Relaxed crystal structures

Zr3GeTe3 (I4132), relaxed in r2SCAN+rVV10:
{"group": "I4_132", "cell": {"a": 11.284}, "sites": [["Zr", "24g", 0.125, 0.1133, 0.3633], ["Ge", "8a", 0.125, 0.125, 0.125], ["Te", "24h", 0.125, 0.3826, 0.8674]]}

Th3GeTe2 (Fddd), relaxed in r2SCAN+rVV10:
{"group": "Fddd", "origin": 2, "cell": {"a": 8.895, "b": 12.473, "c": 26.254}, "sites": [["Th", "16e", 0.3456, 0.125, 0.125], ["Th", "32h", 0.1089, 0.3621, 0.2127], ["Ge", "16g", 0.125, 0.125, 0.0415], ["Te", "16g", 0.125, 0.125, 0.3793], ["Te", "16g", 0.125, 0.125, 0.5448]]}

Y4GeTe3 (Cmmm), relaxed in r2SCAN+rVV10:
{"group": "Cmmm", "cell": {"a": 8.679, "b": 12.172, "c": 4.273}, "sites": [["Y", "4g", 0.276, 0, 0], ["Y", "4j", 0, 0.2659, 0.5], ["Ge", "2c", 0.5, 0, 0.5], ["Te", "2d", 0, 0, 0.5], ["Te", "4e", 0.25, 0.25, 0]]}

Zr3GeTe3 (R3m), relaxed in r2SCAN+rVV10:
{"group": "R3m", "cell": {"a": 3.939, "c": 40.524}, "sites": [["Te", "3a", 0, 0, 0], ["Zr", "3a", 0, 0, 0.7113], ["Ge", "3a", 0, 0, 0.4155], ["Zr", "3a", 0, 0, 0.1174], ["Te", "3a", 0, 0, 0.8322], ["Zr", "3a", 0, 0, 0.546], ["Te", "3a", 0, 0, 0.256]]}
